Relaxed structures from a DFT study of Ca on Al's site at the coherent twin boundary on (111) in Al (Fm-3m)

They can include metastable forms, forms that only their symmetry keeps from distorting, and reference structures, such as a clean host or a free molecule. Many lattices were held, and may come from another functional. Learned potentials proposed many of the starting structures, and made any amorphous part.

A periodic cell with the fault and a point defect at one site (191 Al and 1 Ca atoms), relaxed in r2SCAN:
192
Lattice="8.4618 -4.8854 0 0 9.7708 0 0 0 36.9409" pbc="T T T"
Al 5.656 -3.266 2.278
Al 4.252 -0.822 2.298
Al 7.048 -0.792 2.298
Al 2.806 1.62 2.278
Al 5.624 1.615 2.298
Al 1.413 4.093 2.298
Al 4.21 4.063 2.298
Al 0 6.531 2.278
Al 2.838 6.5 2.298
Al 1.454 -0.84 2.363
Al 0 1.679 2.363
Al 7.007 4.046 2.363
Al 7.042 -4.066 4.627
Al 2.83 -1.634 4.619
Al 5.641 -1.63 4.606
Al 1.42 0.82 4.627
Al 4.23 0.815 4.606
Al 7.052 0.815 4.606
Al 0 3.268 4.619
Al 2.82 3.256 4.606
Al 5.632 3.252 4.619
Al 1.409 5.7 4.606
Al 4.232 5.7 4.606
Al 0 8.132 4.627
Al 4.234 -2.444 6.912
Al 7.052 -2.439 6.911
Al 0 0 6.916
Al 2.824 -0.002 6.911
Al 5.641 0 6.905
Al 1.41 2.447 6.911
Al 4.228 2.441 6.912
Al 7.048 2.441 6.911
Al 0 4.889 6.912
Al 2.821 4.885 6.905
Al 5.638 4.883 6.911
Al 1.414 7.327 6.911
Al 5.641 -3.257 9.224
Al 1.412 -0.815 9.225
Al 4.231 -0.814 9.225
Al 7.051 -0.814 9.225
Al 0 1.63 9.225
Al 2.82 1.628 9.224
Al 5.641 1.628 9.225
Al 1.411 4.072 9.225
Al 4.23 4.071 9.225
Al 7.05 4.07 9.225
Al 0 6.514 9.224
Al 2.821 6.513 9.225
Al 4.23 -2.442 11.537
Al 7.052 -2.443 11.54
Al 0 0 11.544
Al 2.82 0 11.54
Al 5.641 0 11.539
Al 1.41 2.442 11.54
Al 4.231 2.443 11.537
Al 7.052 2.443 11.54
Al 0 4.885 11.537
Al 2.821 4.885 11.539
Al 5.642 4.886 11.54
Al 1.41 7.328 11.54
Al 7.052 -4.071 13.834
Al 2.821 -1.628 13.832
Al 5.642 -1.629 13.832
Al 1.41 0.814 13.834
Al 4.231 0.814 13.832
Al 7.051 0.815 13.832
Al 0 3.257 13.832
Al 2.82 3.257 13.832
Al 5.641 3.257 13.832
Al 1.41 5.7 13.832
Al 4.231 5.699 13.832
Al 0 8.143 13.834
Al 5.642 -3.257 16.131
Al 1.41 -0.814 16.13
Al 4.23 -0.814 16.132
Al 7.052 -0.815 16.132
Al 0 1.628 16.13
Al 2.82 1.628 16.131
Al 5.641 1.629 16.132
Al 1.41 4.071 16.132
Al 4.232 4.071 16.132
Al 7.052 4.071 16.13
Al 0 6.514 16.131
Al 2.82 6.515 16.132
Al 4.231 -2.443 18.427
Al 7.052 -2.444 18.427
Al 0 0 18.427
Al 2.819 0 18.427
Al 5.641 0 18.427
Al 1.41 2.442 18.427
Al 4.231 2.443 18.427
Al 7.052 2.444 18.427
Al 0 4.885 18.427
Al 2.821 4.885 18.427
Al 5.643 4.885 18.427
Al 1.41 7.329 18.427
Al 7.052 -4.071 20.724
Al 2.82 -1.628 20.723
Al 5.641 -1.629 20.722
Al 1.41 0.814 20.724
Al 4.23 0.814 20.722
Al 7.052 0.815 20.722
Al 0 3.256 20.723
Al 2.82 3.256 20.722
Al 5.642 3.257 20.723
Al 1.41 5.7 20.722
Al 4.232 5.7 20.722
Al 0 8.143 20.724
Al 5.641 -3.257 23.022
Al 1.41 -0.814 23.02
Al 4.231 -0.814 23.021
Al 7.051 -0.815 23.021
Al 0 1.628 23.02
Al 2.821 1.628 23.022
Al 5.642 1.629 23.021
Al 1.41 4.071 23.021
Al 4.231 4.071 23.021
Al 7.052 4.071 23.02
Al 0 6.514 23.022
Al 2.82 6.514 23.021
Al 4.231 -2.443 25.317
Al 7.052 -2.443 25.313
Al 0 0 25.31
Al 2.82 0 25.313
Al 5.641 0 25.315
Al 1.41 2.442 25.313
Al 4.23 2.442 25.317
Al 7.052 2.443 25.313
Al 0 4.886 25.317
Al 2.821 4.885 25.315
Al 5.642 4.885 25.313
Al 1.41 7.329 25.313
Al 7.05 -4.07 27.629
Al 2.82 -1.628 27.63
Al 5.641 -1.628 27.629
Al 1.412 0.815 27.629
Al 4.231 0.814 27.629
Al 7.051 0.814 27.629
Al 0 3.257 27.63
Al 2.821 3.257 27.629
Al 5.641 3.257 27.63
Al 1.411 5.699 27.629
Al 4.23 5.7 27.629
Al 0 8.14 27.629
Al 4.228 -2.441 29.942
Al 7.048 -2.441 29.943
Al 0 0 29.938
Al 2.824 0.002 29.943
Al 5.641 0 29.948
Al 1.414 2.444 29.943
Al 4.234 2.444 29.942
Al 7.052 2.439 29.943
Al 0 4.882 29.942
Al 2.821 4.885 29.948
Al 5.638 4.888 29.943
Al 1.41 7.324 29.943
Al 5.632 -3.252 32.235
Al 1.42 -0.82 32.227
Al 4.23 -0.815 32.248
Al 7.052 -0.815 32.248
Al 0 1.639 32.227
Al 2.83 1.634 32.235
Al 5.641 1.63 32.248
Al 1.409 4.07 32.248
Al 4.232 4.071 32.248
Al 7.042 4.066 32.227
Al 0 6.503 32.235
Al 2.82 6.515 32.248
Al 7.007 -4.046 34.491
Al 1.454 0.84 34.491
Al 0 8.091 34.491
Al 2.806 -1.62 34.575
Al 5.624 -1.615 34.556
Al 4.252 0.822 34.556
Al 7.048 0.792 34.556
Al 0 3.24 34.575
Al 2.838 3.271 34.556
Al 5.656 3.266 34.575
Al 1.413 5.678 34.556
Al 4.21 5.708 34.556
Al 4.231 -2.443 36.897
Al 7.003 -2.359 36.897
Ca 0 0 36.897
Al 2.917 0 36.897
Al 5.641 0 36.897
Al 4.231 2.443 36.897
Al 7.003 2.359 36.897
Al 1.459 2.527 36.897
Al 0 4.885 36.897
Al 2.821 4.885 36.897
Al 5.544 4.885 36.897
Al 1.459 7.244 36.897
